Relaxed structures: amorphous SiO2/HfO2 with an oxide layer of 50% Tc and 50% Y

Each slab has the added oxide between SiO2 below and HfO2 above. Learned potentials melted, quenched and relaxed it. DFT then relaxed only its middle, for up to 12 steps.

A slab (Hf24O116Si24Tc4Y4), relaxed in r2SCAN:
172
Lattice="10.5 0 0 0 10.5 0 0 0 31" pbc="T T F"
O 2.996 5.014 5.135
O 5.366 3.873 5.536
O 5.246 6.572 5.476
Si 4.455 5.193 5.838
O 0.257 4.085 6.1
O 7.318 8.254 6.071
Si 1.819 4.564 6.203
O 7.016 1.911 6.275
O 10.146 8.079 6.425
Si 5.887 7.631 6.561
O 3.101 0.407 6.656
O 2.465 3.141 6.724
Si 5.922 2.995 6.796
O 4.772 8.794 6.813
O 1.563 6.036 6.866
Si 8.675 8.676 6.908
O 8.685 10.321 6.957
O 2.119 8.527 7.242
Si 8.118 1.306 7.309
Si 0.922 7.451 7.305
Si 3.167 1.871 7.404
O 9.255 2.443 7.42
Si 3.418 9.474 7.389
O 4.248 5.209 7.496
O 4.739 2.2 7.552
Si 10.026 3.853 7.553
O 6.521 4.073 7.887
O 6.17 6.789 7.934
O 9.201 5.213 7.953
O 8.483 7.932 8.334
Si 5.619 5.339 8.406
O 7.323 1.287 8.723
O 0.644 3.569 8.707
O 0.328 7.123 8.799
O 2.486 1.594 8.86
Si 9.276 6.598 8.852
O 3.622 9.763 8.992
Si 1.296 2.427 9.669
O 5.373 5.221 9.988
O 6.157 9.787 10.017
Si 7.337 0.406 10.074
Si 4.632 9.266 10.143
O 0.119 1.445 10.209
O 4.631 7.655 10.238
O 8.805 10.181 10.267
O 8.863 6.366 10.386
Si 10.209 0.11 11.035
O 1.791 3.185 11.018
Si 5.218 6.41 11.091
O 1.147 9.794 11.104
O 6.966 1.491 11.214
O 3.899 9.785 11.477
O 6.638 6.75 11.728
Si 8.236 6.667 11.86
Si 2.42 9.72 12.137
O 4.243 6.046 12.315
Si 1.387 3.652 12.529
O 8.615 8.146 12.453
O 9.735 0.089 12.588
O 1.444 5.261 12.71
O 8.613 5.331 12.718
Si 6.78 1.536 12.818
O 10.355 3.263 12.973
O 2.281 8.361 13.011
O 2.559 0.545 13.073
O 5.147 1.765 13.142
O 7.248 0.038 13.309
O 7.719 2.784 13.342
Si 8.611 9.588 13.285
O 2.664 3.051 13.42
Hf 2.732 6.507 13.43
Si 8.922 3.922 13.504
Si 3.571 1.703 13.581
O 9.014 9.213 14.785
O 9.025 4.37 15.061
O 3.679 1.427 15.217
O 2.992 6.2 15.353
O 1.877 8.201 16.299
O 6.038 10.047 16.287
O 9.697 6.7 16.374
O 4.821 7.622 16.463
Y 10.195 8.743 16.518
O 1.949 0.257 16.797
O 3.034 3.396 16.761
O 0.279 3.724 16.787
Tc 9.488 4.985 16.85
Tc 3.25 7.276 16.931
Tc 3.153 1.695 16.955
O 7.231 7.745 17.221
O 7.987 4.63 17.529
Tc 6.909 9.358 17.547
O 8.492 10.094 17.571
O 4.572 1.281 17.816
O 3.139 5.91 18.012
O 3.316 8.553 18.418
Y 1.684 4.168 18.546
O 2.177 1.848 18.587
O 10.252 5.355 18.566
O 0.321 8.947 18.652
Hf 1.967 10.069 18.762
O 5.979 9.548 19.047
Y 4.522 1.988 20.315
O 3.224 3.865 20.297
O 3.426 10.409 20.29
O 0.855 0.124 20.382
O 0.658 3.661 20.37
O 5.819 3.747 20.359
O 5.85 6.949 20.37
O 8.645 7.134 20.448
O 8.587 3.68 20.493
O 0.646 7.012 20.516
O 8.7 10.424 20.479
O 3.352 6.977 20.572
Hf 4.584 8.592 20.552
Y 9.899 1.838 20.737
Hf 10.007 8.756 20.681
Hf 9.879 5.37 20.77
Hf 4.705 5.343 20.909
O 6.249 1.562 21.535
O 6.145 8.975 21.829
Hf 7.218 3.521 21.893
Hf 7.289 7.091 21.939
Hf 7.445 0.033 22.03
Hf 2.127 0.126 22.028
Hf 1.998 3.587 22.019
Hf 1.97 7.053 22.041
O 0.916 8.882 22.174
O 0.949 1.834 22.272
O 3.467 1.857 22.308
O 0.852 5.281 22.284
O 6.145 5.323 22.319
O 8.643 5.392 22.421
O 3.469 8.832 22.384
O 8.59 1.833 22.487
O 3.411 5.264 22.501
O 8.679 8.754 22.462
O 2.262 0.081 24.121
O 7.513 0.081 24.11
O 2.263 3.56 24.119
O 7.514 3.558 24.111
O 2.275 7.069 24.116
O 7.526 7.07 24.106
O 4.791 0.071 24.316
O 10.043 0.072 24.317
O 4.792 3.565 24.316
O 10.043 3.565 24.317
O 4.802 7.069 24.304
O 10.054 7.068 24.307
Hf 3.675 1.819 24.607
Hf 8.926 1.817 24.6
Hf 3.687 5.318 24.598
Hf 8.939 5.316 24.593
Hf 3.686 8.819 24.6
Hf 8.939 8.818 24.592
Hf 1.017 0.069 25.707
Hf 6.27 0.07 25.699
Hf 1.018 3.564 25.706
Hf 6.27 3.565 25.7
Hf 1.024 7.067 25.7
Hf 6.276 7.068 25.692
O 2.313 1.82 26.088
O 5.121 1.819 26.128
O 7.563 1.819 26.079
O 10.369 1.817 26.13
O 2.321 5.317 26.07
O 5.131 5.322 26.12
O 7.571 5.317 26.062
O 10.38 5.321 26.124
O 2.32 8.82 26.072
O 5.132 8.816 26.122
O 7.572 8.821 26.061
O 10.379 8.815 26.123

A slab (Hf24O116Si24Tc4Y4), relaxed in r2SCAN:
172
Lattice="10.5 0 0 0 10.5 0 0 0 31" pbc="T T F"
O 10.183 8.895 5.237
O 0.717 1.18 5.46
O 9.416 6.224 5.508
O 10.373 3.712 5.585
O 7.665 4.291 5.857
Si 0.645 10.102 5.932
O 4.187 0.811 5.955
O 5.076 3.48 6
Si 9.2 7.764 6.003
O 2.51 2.918 6.136
O 7.568 8.087 6.056
O 2.205 9.547 6.088
Si 9.216 4.729 6.161
Si 0.905 2.618 6.262
O 4.89 8.663 6.41
Si 3.995 2.358 6.529
Si 6.223 4.49 6.605
O 5.842 6.102 6.567
Si 3.746 9.859 6.628
Si 6.169 7.696 6.865
O 10.27 10.38 7.265
O 9.73 7.758 7.537
O 9.373 4.705 7.792
O 0.59 2.769 7.882
O 4.166 2.169 8.149
O 6.368 3.982 8.133
O 3.679 10.112 8.248
Si 9.988 9.17 8.279
O 6.127 0.39 8.43
O 6.428 7.874 8.489
Si 10.389 3.931 8.804
Si 4.596 0.791 8.911
O 0.977 9.071 8.899
O 8.571 9.499 8.956
Si 7.51 0.18 9.24
O 8.379 1.54 9.187
O 1.068 4.945 9.215
Si 6.282 4.361 9.684
O 7.009 5.767 9.901
Si 6.567 7.306 9.987
O 9.729 3.435 10.186
O 4.767 4.46 10.229
O 2.096 7.084 10.322
Si 1.404 8.559 10.401
O 4.51 1.094 10.497
Si 8.473 2.494 10.493
O 7.068 3.285 10.601
Si 1.423 5.628 10.62
O 6.965 10.45 10.733
O 5.149 7.499 10.768
O 7.692 7.957 10.941
O 2.378 9.602 11.158
O 2.444 4.68 11.433
O 0.112 8.402 11.392
O 0.07 5.827 11.49
Si 4.017 4.47 11.663
O 8.625 1.613 11.857
Si 4.668 1.488 12.074
Si 7.452 0.515 12.159
O 4.245 3.026 12.362
Si 10.425 7.142 12.446
Si 4.905 7.277 12.365
O 4.541 5.702 12.606
Si 7.72 8.149 12.553
O 6.138 1.258 12.731
Si 2.841 9.613 12.725
O 3.697 0.508 12.922
O 3.771 8.273 12.925
O 7.947 9.713 12.968
O 8.947 7.275 13.109
O 6.298 7.62 13.141
O 1.024 7.033 13.596
O 1.764 9.778 13.889
O 7.788 3.517 14.981
O 7.074 0.286 15.361
Y 2.529 0.584 15.529
Y 1.566 6.871 15.631
O 4.647 1.526 15.712
O 8.911 8.877 15.842
O 4.218 9.639 15.8
Tc 5.757 0.172 16.375
O 2 2.54 16.377
O 0.598 5.231 16.376
O 8.099 5.768 16.517
O 1.072 9.105 16.493
Tc 7.851 4.098 16.557
Tc 9.916 9.207 17.129
O 6.276 3.809 17.277
O 6.037 9.197 17.311
O 9.235 3.338 17.384
Y 4.161 2.752 17.505
Hf 0.906 3.727 17.513
O 2.765 7.001 17.485
O 9.598 0.293 17.756
O 2.96 0.539 17.89
O 5.982 1.187 17.878
Y 3.819 8.866 17.89
O 2.793 4.322 18.156
O 9.686 7.925 18.237
O 6.015 6.543 18.506
O 0.566 4.799 19.344
Hf 2.667 6.023 19.318
O 0.886 2.195 19.536
O 7.809 4.92 19.616
O 4.376 2.3 19.713
O 3.921 7.636 19.683
O 0.917 10.1 19.694
O 7.91 10.148 19.717
O 4.471 10.182 19.747
O 7.957 2.13 19.779
Hf 2.604 0.827 19.908
O 4.655 5.164 19.878
O 1.003 7.221 19.87
Hf 6.212 0.814 20.046
Hf 9.668 0.789 19.995
Tc 6.37 5.996 20.046
O 7.929 7.273 20.028
Hf 9.731 6.21 20.069
Hf 0.903 3.515 21.141
O 2.568 4.669 21.097
Hf 7.965 3.431 21.256
Hf 4.32 3.583 21.263
Hf 1.021 8.703 21.281
Hf 4.29 8.755 21.285
Hf 7.972 8.846 21.287
O 9.651 4.679 21.428
O 6.246 4.594 21.474
O 5.988 7.167 21.488
O 6.18 9.793 21.52
O 9.689 9.915 21.497
O 2.666 9.976 21.47
O 2.613 2.175 21.644
O 6.158 2.074 21.688
O 9.718 2.107 21.659
O 9.745 7.394 21.729
O 2.663 7.461 21.84
O 0.919 3.257 23.375
O 4.413 3.255 23.373
O 7.912 3.252 23.374
O 0.923 8.506 23.372
O 4.411 8.504 23.372
O 7.916 8.501 23.369
O 0.915 0.727 23.572
O 4.414 0.727 23.573
O 7.913 0.724 23.567
O 0.913 5.977 23.566
O 4.409 5.977 23.57
O 7.912 5.974 23.566
Hf 2.664 1.842 23.859
Hf 6.162 1.84 23.858
Hf 9.662 1.839 23.859
Hf 2.662 7.094 23.856
Hf 6.16 7.089 23.852
Hf 9.661 7.089 23.854
Hf 0.912 4.506 24.959
Hf 4.409 4.504 24.959
Hf 7.91 4.503 24.958
Hf 0.916 9.755 24.96
Hf 4.413 9.753 24.958
Hf 7.913 9.751 24.956
O 2.663 3.212 25.331
O 6.161 3.207 25.331
O 9.658 3.208 25.33
O 2.663 8.46 25.332
O 6.164 8.456 25.325
O 9.664 8.458 25.325
O 2.665 0.403 25.389
O 6.165 0.397 25.383
O 9.661 0.399 25.384
O 6.161 5.649 25.38
O 9.661 5.65 25.381
O 2.659 5.654 25.385

A slab (Hf24O116Si24Tc4Y4), relaxed in r2SCAN:
172
Lattice="10.5 0 0 0 10.5 0 0 0 31" pbc="T T F"
O 1.71 0.561 5.226
O 2.025 3.406 5.353
O 2.77 6.049 5.615
O 9.518 6.581 5.605
O 8.828 3.955 5.664
O 4.935 7.755 5.729
O 2.35 8.626 5.733
O 10.242 9.147 5.699
Si 1.447 2 5.947
O 10.325 1.927 6.069
Si 1.227 9.735 6.069
O 7.623 1.511 6.174
Si 3.375 7.465 6.184
Si 2.111 4.739 6.329
O 7.717 8.217 6.28
Si 8.882 2.516 6.441
Si 9.522 5.212 6.448
Si 9.323 7.994 6.388
Si 6.15 8.318 6.7
O 0.576 4.932 6.828
O 5.924 9.937 6.792
Si 6.875 0.625 7.34
O 2.175 1.933 7.404
O 3.033 4.495 7.625
O 1.116 10.161 7.658
O 8.635 5.38 7.816
O 3.365 7.484 7.809
O 9.944 7.774 7.894
O 8.842 2.826 8.039
O 5.944 7.46 8.08
O 8.086 10.448 8.185
O 5.98 1.523 8.332
Si 1.67 0.915 8.556
Si 8.258 4.146 8.791
Si 4.543 7.228 8.899
O 6.67 3.954 9.014
Si 3.388 4.423 9.19
Si 10.276 8.031 9.448
O 2.79 0.314 9.549
O 0.765 1.874 9.549
Si 5.804 2.657 9.466
O 4.277 3.117 9.5
O 4.242 5.765 9.547
Si 8.49 10.292 9.731
O 9.921 9.576 9.793
O 1.295 7.836 10.031
O 2.06 4.181 10.101
O 4.582 8.319 10.07
O 8.916 4.299 10.227
O 9.348 7.098 10.41
O 8.586 1.195 10.523
O 7.386 9.369 10.491
Si 1.331 2.866 10.743
O 6.206 2.1 10.941
Si 2.677 0.399 11.177
O 2.356 1.922 11.599
Si 1.582 8.255 11.604
Si 4.401 8.722 11.617
Si 7.559 1.627 11.713
O 1.514 9.883 11.714
O 4.069 10.312 11.745
O 0.225 3.401 11.79
Si 9.242 4.047 11.778
Si 9.416 7.059 12.039
O 3.088 7.868 12.109
Si 7.228 9.211 12.107
O 8.219 2.94 12.43
O 5.784 8.538 12.431
O 9.176 5.51 12.505
O 0.418 7.545 12.488
O 7.343 0.279 12.638
O 8.354 8.151 12.635
O 6.109 5.303 13.995
O 2.489 2.433 14.581
O 5.347 2.788 14.76
Tc 5.644 4.353 15.297
O 8.918 6.448 15.829
O 0.577 0.875 15.896
Tc 2.058 1.763 16.027
O 4.186 4.989 16.068
O 8.237 0.249 16.332
O 0.093 8.558 16.441
O 6.905 4.3 16.478
O 3.35 0.725 16.582
O 5.776 9.658 16.7
Tc 9.943 7.06 17.012
O 1.773 3.069 17.13
O 0.772 5.973 17.232
Tc 6.892 0.192 17.444
O 6.334 1.817 17.502
O 3.398 8.032 17.708
Y 10.066 10.471 17.805
Y 3.513 5.945 17.992
Hf 3.521 9.813 18.328
O 9.11 7.529 18.474
O 1.617 0.216 18.634
O 9.036 4.974 18.614
O 9.336 1.895 18.668
Y 7.141 3.74 18.732
Y 0.269 3.654 18.8
O 7.964 10.095 18.757
O 5.384 5.238 18.879
O 5.318 10.46 19.04
O 2.113 4.833 19.296
O 7.034 2.045 20.226
Hf 8.866 6.216 20.249
O 3.148 9.434 20.265
O 0.525 2.184 20.491
O 7.13 7.421 20.49
Hf 8.82 1.137 20.646
O 3.612 1.613 20.621
O 3.598 6.81 20.595
O 0.302 7.234 20.554
O 7.415 4.895 20.671
Hf 1.818 0.504 20.8
Hf 5.618 5.871 20.771
O 10.296 10.09 20.833
Hf 5.617 0.768 20.915
O 10.291 4.767 20.984
Hf 1.781 5.83 20.981
O 7.529 10.29 21.444
O 4.76 4.378 21.602
Hf 3.576 8.386 22.016
O 5.206 9.562 21.989
Hf 0.216 8.494 22.121
Hf 3.663 2.943 22.199
Hf 0.281 3.202 22.213
O 2.032 4.328 22.242
Hf 6.997 8.492 22.17
O 1.909 9.651 22.347
O 9.137 1.979 22.429
O 8.889 7.496 22.475
O 1.816 1.798 22.616
O 5.258 1.775 22.649
O 5.403 7.122 22.564
O 1.846 7.156 22.623
O 0.116 3.087 24.271
O 3.622 3.083 24.277
O 7.122 3.091 24.282
O 0.121 8.333 24.267
O 3.631 8.332 24.272
O 7.137 8.339 24.276
O 0.123 0.56 24.461
O 3.629 0.556 24.464
O 7.127 0.56 24.471
O 0.126 5.805 24.468
O 3.627 5.804 24.473
O 7.126 5.811 24.479
Hf 1.875 1.672 24.75
Hf 5.377 1.675 24.762
Hf 8.875 1.679 24.756
Hf 1.876 6.918 24.754
Hf 5.377 6.923 24.761
Hf 8.879 6.926 24.758
Hf 0.122 4.335 25.86
Hf 3.623 4.334 25.864
Hf 7.124 4.34 25.869
Hf 0.127 9.587 25.851
Hf 3.628 9.586 25.855
Hf 7.132 9.588 25.861
O 1.867 3.038 26.225
O 5.37 3.041 26.238
O 8.875 3.045 26.234
O 1.876 8.29 26.22
O 5.382 8.291 26.231
O 8.887 8.295 26.233
O 1.878 0.232 26.275
O 5.377 0.232 26.285
O 8.88 0.238 26.282
O 1.874 5.481 26.288
O 5.371 5.484 26.293
O 8.876 5.489 26.289

A slab (Hf24O116Si24Tc4Y4), relaxed in r2SCAN:
172
Lattice="10.5 0 0 0 10.5 0 0 0 31" pbc="T T F"
O 8.546 9.016 5.235
O 9.991 1.163 5.432
O 8.214 6.169 5.464
O 1.482 3.083 5.86
O 9.409 3.753 5.877
Si 7.879 7.685 5.998
Si 9.007 10.452 5.986
O 6.736 4.058 6.06
O 2.165 5.665 6.143
O 7.59 0.715 6.203
Si 10.462 2.546 6.221
O 6.249 7.796 6.153
Si 8.198 4.75 6.307
O 3.49 7.952 6.447
O 4.088 3.887 6.481
Si 2.477 4.132 6.628
O 5.176 10.099 6.669
Si 4.969 8.501 6.891
Si 2.273 7.023 7.042
Si 5.566 3.624 7.109
O 0.841 7.789 7.091
Si 6.334 0.602 7.221
O 9.816 9.944 7.311
O 5.664 2.043 7.421
O 8.616 7.689 7.436
O 10.492 2.224 7.803
Si 10.016 8.405 7.812
O 8.33 4.993 7.924
O 2.137 4.033 8.213
O 5.89 4.426 8.508
O 4.992 8.235 8.48
O 6.987 0.029 8.586
O 2.608 6.528 8.567
Si 7.31 4.896 9.188
Si 0.014 1.815 9.341
O 1.121 0.621 9.434
Si 2.355 5.133 9.412
O 10.171 8.276 9.393
O 9.053 1.255 9.65
Si 7.733 0.423 9.938
O 7.461 6.269 10.01
Si 4.421 8.556 9.994
O 2.871 9.139 10.013
O 7.772 3.622 10.07
O 1.055 5.383 10.35
O 0.221 2.986 10.434
O 3.515 4.56 10.418
Si 1.768 10.209 10.601
O 6.664 1.349 10.718
O 4.686 7.161 10.794
Si 9.68 8.786 10.841
O 8.305 9.651 10.751
O 5.218 9.636 10.962
Si 7.088 2.804 11.282
Si 0.178 4.374 11.302
O 0.521 9.504 11.419
O 9.209 5.063 11.534
Si 8.198 6.322 11.475
O 2.437 0.771 11.589
O 5.794 3.703 11.618
Si 4.262 4.176 11.812
O 9.193 7.563 11.766
Si 5.263 6.845 12.291
O 6.864 6.455 12.423
O 8.014 2.446 12.564
O 3.576 2.935 12.58
Si 5.323 9.764 12.603
O 4.403 5.53 12.744
O 0.77 4.115 12.764
Si 3.087 1.407 12.912
O 5.04 8.225 13.148
O 6.745 10.29 13.157
O 4.292 0.351 13.251
Hf 7.992 1.04 13.993
O 9.386 9.943 14.037
O 2.076 1.56 14.139
O 8.656 5.124 14.058
Y 0.83 3.175 14.614
O 0.184 7.562 14.832
O 6.881 3.087 14.887
O 9.46 2.131 15.137
Tc 7.59 4.625 15.246
Tc 9.838 8.894 15.386
O 6.422 5.804 15.489
O 7.482 0.53 15.927
O 3.134 9.227 15.999
O 8.441 8.35 16.292
O 0.322 9.771 16.439
O 3.287 6.428 16.488
O 8.661 4.391 16.678
O 2.264 1.259 16.841
O 1.046 4.016 16.809
Hf 8.536 1.993 16.961
O 4.951 0.55 17.24
Tc 3.322 10.412 17.154
O 5.218 8.158 17.642
Y 7.039 9.651 17.593
O 6.836 2.639 17.706
Tc 4.174 6.764 17.862
O 8.756 0.367 18.22
Hf 1.683 2.751 18.246
Hf 10.065 4.877 18.193
O 5.116 5.425 18.226
O 10.041 2.513 18.253
O 10.236 6.804 18.58
O 2.989 9.834 18.733
O 3.589 2.921 18.904
Hf 5.474 2.16 18.966
O 3.062 7.071 19.211
O 8.579 4.535 19.403
O 6.429 0.352 19.456
O 1.259 1.13 19.512
O 1.114 4.256 19.507
O 7.642 7.591 19.746
Hf 9.836 0.909 19.817
O 6.014 3.587 20.256
Hf 9.559 7.521 20.253
O 9.978 9.487 20.379
O 4.569 1.437 20.931
O 9.701 2.666 21.023
Y 2.652 0.441 21.058
Hf 7.851 3.843 21.066
O 4.833 8.766 21.117
Y 3.999 3.904 21.247
O 4.829 6.079 21.161
O 10.119 5.837 21.315
Hf 3.277 7.374 21.312
Hf 6.419 7.361 21.288
Hf 6.144 0.247 21.412
Hf 0.598 4.136 21.45
O 7.263 1.901 21.809
O 2.116 2.515 21.792
O 2.308 5.492 21.793
O 2.164 8.967 21.811
O 7.369 5.63 21.868
O 7.282 9.135 21.896
O 3.579 0.37 23.466
O 8.831 0.372 23.475
O 3.577 3.874 23.468
O 8.828 3.875 23.475
O 3.579 7.373 23.467
O 8.83 7.371 23.474
O 1.051 0.377 23.666
O 6.303 0.379 23.666
O 1.049 3.877 23.663
O 6.302 3.878 23.666
O 1.052 7.376 23.665
O 6.304 7.378 23.668
Hf 2.165 2.128 23.951
Hf 7.417 2.128 23.958
Hf 2.166 5.627 23.951
Hf 7.418 5.628 23.96
Hf 2.167 9.127 23.952
Hf 7.419 9.128 23.959
Hf 4.83 0.376 25.052
Hf 10.083 0.377 25.058
Hf 4.83 3.877 25.052
Hf 10.083 3.876 25.057
Hf 4.83 7.377 25.053
Hf 10.082 7.376 25.057
O 3.535 2.125 25.422
O 8.787 2.128 25.431
O 3.537 5.628 25.423
O 8.788 5.628 25.433
O 3.537 9.125 25.424
O 8.789 9.124 25.432
O 0.728 2.128 25.479
O 5.976 2.127 25.48
O 0.73 5.626 25.478
O 5.977 5.627 25.48
O 0.729 9.128 25.478
O 5.977 9.129 25.479

A slab (Hf24O116Si24Tc4Y4), relaxed in r2SCAN:
172
Lattice="10.5 0 0 0 10.5 0 0 0 31" pbc="T T F"
O 1.194 2.421 5.398
O 9.444 0.815 5.757
O 3.773 2.955 5.823
O 1.853 4.984 5.78
O 1.628 7.661 5.875
O 5.391 8.342 6.032
Si 2.246 3.444 6.115
O 3.962 6.274 6.102
O 7.312 9.922 6.056
O 5.031 0.62 6.172
Si 0.433 1.247 6.219
O 1.341 10.381 6.176
O 9.752 8.802 6.346
Si 2.404 6.354 6.47
O 6.418 5.698 6.603
Si 0.856 8.887 6.614
Si 5.823 9.786 6.645
Si 8.786 10.09 6.609
Si 4.861 2.137 6.73
O 6.269 3.005 6.742
Si 5.295 6.881 6.745
Si 6.443 4.4 7.595
O 0.125 1.775 7.723
O 2.088 3.343 7.714
O 2.34 6.485 8.1
O 1.108 8.76 8.211
O 8.699 10.322 8.225
O 4.353 1.982 8.281
O 5.27 7.155 8.347
O 5.719 9.681 8.274
O 5.158 4.375 8.59
O 7.704 4.504 8.626
Si 0.986 2.712 8.703
Si 1.553 7.498 9.113
Si 5.941 8.342 9.203
Si 4.27 3.245 9.335
O 0.121 3.906 9.35
O 7.005 1.316 9.523
O 1.633 1.521 9.552
O 7.448 7.826 9.643
Si 8.441 0.526 9.656
O 0.407 6.565 9.752
O 2.939 3.814 10.108
O 2.626 7.987 10.238
O 9.534 1.449 10.344
Si 7.626 4.559 10.329
Si 0.076 5.128 10.398
O 5.29 8.93 10.543
O 3.496 0.476 10.729
O 5.076 2.814 10.653
Si 6.37 1.931 10.872
O 9.022 5.184 10.857
O 6.429 5.483 10.944
O 8.08 9.948 10.858
Si 1.96 0.892 10.967
Si 8.116 8.355 11.06
O 7.503 3.119 11.22
Si 4.675 10.141 11.432
O 9.672 8.108 11.485
O 0.999 10.197 11.539
O 1.053 4.71 11.631
Si 2.403 3.751 11.683
O 5.831 0.715 11.843
Si 3.129 7.902 11.808
O 4.334 6.799 11.897
O 1.809 2.207 11.951
Si 5.916 6.426 12.174
O 7.091 7.698 12.22
Si 0.405 8.843 12.322
Y 9.498 2.006 12.441
O 1.66 7.79 12.534
O 3.821 9.242 12.475
O 3.424 4.166 12.808
O 8.003 1.246 13.631
O 9.097 3.922 13.557
O 6.026 5.888 13.681
O 10.288 9.308 13.712
O 0.431 2.016 14.187
O 9.207 6.556 14.334
O 6.54 9.859 14.478
O 6.084 2.584 14.643
Y 4.597 4.241 14.579
Y 7.276 7.839 14.733
Tc 9.173 4.932 14.948
O 3.665 8.282 14.942
Tc 6.858 1.016 15.115
O 3.057 2.499 15.096
O 1.89 10.409 15.178
Tc 1.62 1.589 15.359
Hf 0.155 8.714 15.653
O 3.642 5.828 15.812
O 0.059 4.57 15.922
O 7.775 4.791 15.877
O 1.004 7.066 16.029
O 8.737 8.513 16.156
O 8.142 1.028 16.266
O 5.84 7.34 16.338
O 5.576 0.784 16.363
Tc 4.106 7.527 16.367
O 0.87 1.883 16.856
O 0.339 9.819 17.235
Hf 1.614 5.536 17.303
O 3.965 9.004 17.44
O 2.657 3.925 17.521
O 2.984 6.926 17.858
O 3.132 1.148 18.052
Y 8.688 9.825 18.104
Hf 4.93 0.313 18.334
O 6.646 9.802 18.606
Hf 1.313 0.463 18.696
O 4.873 4.622 19.098
O 0.887 5.654 19.08
Hf 3.488 3.197 19.168
O 9.909 0.554 19.384
O 5.295 1.97 19.408
O 5.242 7.387 19.447
Hf 3.377 8.135 19.527
O 1.454 2.193 19.727
O 1.528 9.2 19.694
O 4.424 9.77 20.003
O 8.533 8.748 20.157
O 8.389 2.435 20.5
Hf 6.396 8.838 20.539
O 3.092 4.27 20.827
Hf 4.913 5.608 20.823
O 3.14 6.781 20.921
Hf 6.575 2.136 21.009
Hf 10.282 2.085 20.984
Hf 1.463 5.495 20.985
Hf 10.317 9.027 21.054
O 6.432 0.192 21.509
O 0.587 7.288 21.537
O 0.513 0.307 21.64
O 0.496 3.858 21.576
O 5.979 3.93 21.563
O 6.188 7.168 21.616
O 4.636 2.046 23.209
O 9.886 2.047 23.207
O 4.635 5.549 23.207
O 9.885 5.549 23.206
O 4.635 9.047 23.206
O 9.885 9.049 23.206
O 1.914 2.04 23.403
O 7.163 2.042 23.404
O 1.913 5.539 23.403
O 7.164 5.54 23.405
O 1.913 9.04 23.403
O 7.163 9.04 23.402
Hf 0.8 0.29 23.692
Hf 6.05 0.29 23.691
Hf 0.801 3.79 23.691
Hf 6.051 3.792 23.692
Hf 0.801 7.29 23.689
Hf 6.051 7.29 23.691
Hf 3.386 2.039 24.793
Hf 8.637 2.041 24.793
Hf 3.386 5.54 24.792
Hf 8.637 5.54 24.791
Hf 3.387 9.039 24.791
Hf 8.636 9.04 24.792
O 2.241 0.289 25.217
O 4.682 0.292 25.163
O 7.491 0.29 25.216
O 9.932 0.295 25.165
O 2.24 3.789 25.218
O 4.681 3.794 25.164
O 7.491 3.79 25.22
O 9.932 3.796 25.161
O 2.241 7.289 25.215
O 4.682 7.295 25.164
O 7.492 7.29 25.217
O 9.932 7.295 25.162
